Relaxed structures from a DFT study of gaseous CrOF2; name: difluorooxochromium

They can include metastable forms and fragments. An ion may have rearranged or come apart. Learned potentials proposed many of the starting structures.

The neutral form of CrOF2 (1 Cr, 2 F and 1 O atoms, triplet), relaxed in ωB97X-D3(BJ):
4
pbc="F F F"
Cr -0.016 0.035 -0.066
O -0.343 0.724 -1.39
F -1.192 -0.092 1.216
F 1.551 -0.667 0.239

The cation of CrOF2 (1 Cr, 2 F and 1 O atoms, charge +1, doublet), relaxed in ωB97X-D3(BJ):
4
pbc="F F F"
Cr -0.122 -0.302 -0.154
O -0.331 0.692 -1.246
F -1.032 0.07 1.181
F 1.486 -0.459 0.22

The anion of CrOF2 (1 Cr, 2 F and 1 O atoms, charge -1, quartet), relaxed in ωB97X-D3(BJ):
4
pbc="F F F"
Cr -0.014 0.031 -0.056
O -0.368 0.807 -1.44
F -1.264 -0.095 1.301
F 1.646 -0.743 0.194
